Relaxed surfaces of BaRh2Bi2 (P21/m)

Miller indices refer to the conventional cell with roughly a = 4.9 Å, b = 4.7 Å, c = 10.8 Å, beta = 89.0°. A slab's termination, or an adsorbate's site, needn't be the most stable one. Unless it was free, the lattice is the bulk crystal's, which may come from another functional.

A (010) slab (6 Ba, 12 Bi and 12 Rh atoms), relaxed in r2SCAN+rVV10:
30
Lattice="4.8066 0 0 0 10.5109 0 0 0 28.4298" pbc="T T F"
Bi 3.605 5.12 7.896
Bi 1.202 1.142 8.075
Rh 1.202 3.874 8.196
Ba 1.202 8.01 8.187
Rh 3.605 0.064 8.723
Rh 3.605 6.431 10.401
Ba 3.605 2.537 10.516
Bi 1.202 5.232 10.477
Rh 1.202 10.416 10.564
Bi 3.605 9.086 10.838
Bi 1.202 1.269 12.944
Rh 1.202 3.985 12.913
Bi 3.605 5.252 12.968
Ba 1.202 7.799 13.106
Rh 3.605 10.466 13.168
Ba 3.605 2.542 15.324
Rh 1.202 10.387 15.261
Bi 1.202 5.09 15.462
Rh 3.605 6.357 15.517
Bi 3.605 9.073 15.486
Bi 1.202 1.256 17.592
Ba 1.202 7.805 17.914
Rh 3.605 10.436 17.866
Rh 1.202 3.91 18.029
Bi 3.605 5.109 17.953
Rh 1.202 10.278 19.707
Ba 3.605 2.332 20.243
Rh 3.605 6.468 20.234
Bi 3.605 9.2 20.355
Bi 1.202 5.221 20.533

A (010) slab (6 Ba, 12 Bi and 12 Rh atoms), relaxed in r2SCAN+rVV10 with the first 10 atoms held:
30
Lattice="4.8066 0 0 0 10.5109 0 0 0 28.6384" pbc="T T F"
Rh 1.202 10.336 12.789
Ba 3.605 2.447 13.034
Bi 1.202 5.112 13.083
Rh 3.605 6.434 13.156
Bi 3.605 9.159 13.3
Bi 1.202 1.014 15.338
Rh 1.202 3.738 15.482
Bi 3.605 5.06 15.556
Ba 1.202 7.726 15.604
Rh 3.605 10.348 15.849
Bi 1.202 5.337 7.983
Bi 3.605 9.241 8.137
Ba 3.605 2.448 8.226
Rh 3.605 6.54 8.338
Rh 1.202 10.262 8.726
Rh 1.202 4.03 10.483
Bi 3.605 5.231 10.642
Bi 1.202 1.375 10.696
Ba 1.202 7.889 10.696
Rh 3.605 10.459 10.701
Ba 3.605 2.283 17.943
Bi 3.605 8.797 17.942
Rh 1.202 10.224 17.938
Bi 1.202 4.941 17.996
Rh 3.605 6.143 18.156
Rh 3.605 10.421 19.913
Rh 1.202 3.633 20.301
Ba 1.202 7.724 20.413
Bi 1.202 0.932 20.501
Bi 3.605 4.836 20.655

A (010) slab (6 Ba, 12 Bi and 12 Rh atoms), relaxed in r2SCAN+rVV10:
30
Lattice="4.8924 0 0 0.3633 10.5046 0 0 0 27.8164" pbc="T T F"
Bi 1.254 5.18 7.652
Bi 3.516 1.246 7.797
Rh 3.688 3.972 7.934
Ba 3.751 8.108 7.944
Rh 1.037 0.204 8.429
Rh 1.303 6.521 10.12
Bi 3.744 5.335 10.207
Rh 3.376 0 10.258
Ba 1.238 2.625 10.256
Bi 1.315 9.212 10.54
Bi 3.822 1.303 12.639
Rh 3.817 4.053 12.622
Bi 1.375 5.316 12.672
Rh 1.422 0.035 12.843
Ba 3.853 7.891 12.802
Ba 1.403 2.613 15.015
Rh 3.833 10.47 14.973
Bi 3.881 5.189 15.144
Rh 1.438 6.451 15.195
Bi 1.434 9.202 15.177
Bi 3.941 1.293 17.277
Rh 1.516 0 17.559
Bi 1.512 5.17 17.61
Ba 4.018 7.88 17.561
Rh 3.952 3.983 17.696
Rh 4.219 10.301 19.388
Ba 1.504 2.396 19.872
Rh 1.567 6.533 19.883
Bi 1.74 9.259 20.019
Bi 4.002 5.324 20.165

A (10-3) slab (8 Ba, 16 Bi and 16 Rh atoms), relaxed in r2SCAN+rVV10 with the first 20 atoms held:
40
Lattice="4.8066 0 0 0 18.3456 0 0 0 25.6477" pbc="T T F"
Bi 1.202 0.15 10.701
Rh 3.605 9.104 10.946
Rh 1.202 15.751 11.044
Bi 3.605 6.417 11.266
Ba 3.605 12.922 11.342
Ba 1.202 3.714 11.504
Bi 1.202 10.219 11.58
Rh 3.605 0.885 11.802
Rh 1.202 7.532 11.9
Bi 3.605 16.487 12.145
Bi 1.202 14.484 13.503
Rh 3.605 5.093 13.747
Rh 1.202 11.74 13.845
Bi 3.605 2.406 14.067
Ba 3.605 8.911 14.144
Ba 1.202 18.049 14.305
Bi 1.202 6.208 14.382
Rh 3.605 15.22 14.604
Rh 1.202 3.521 14.702
Bi 3.605 12.476 14.946
Bi 1.202 4.212 7.825
Rh 1.202 1.562 8.41
Rh 3.605 13.006 8.376
Bi 3.605 10.389 8.453
Ba 3.605 16.89 8.572
Ba 1.202 7.641 8.725
Bi 1.202 14.128 8.798
Rh 3.605 4.885 9.051
Rh 1.202 11.423 9.136
Bi 3.605 2.17 9.312
Bi 1.202 10.456 16.335
Rh 3.605 1.203 16.512
Rh 1.202 7.74 16.597
Bi 3.605 16.843 16.85
Ba 3.605 4.984 16.923
Ba 1.202 14.081 17.076
Bi 1.202 2.237 17.195
Rh 3.605 11.064 17.237
Rh 1.202 17.965 17.272
Bi 3.605 8.413 17.823
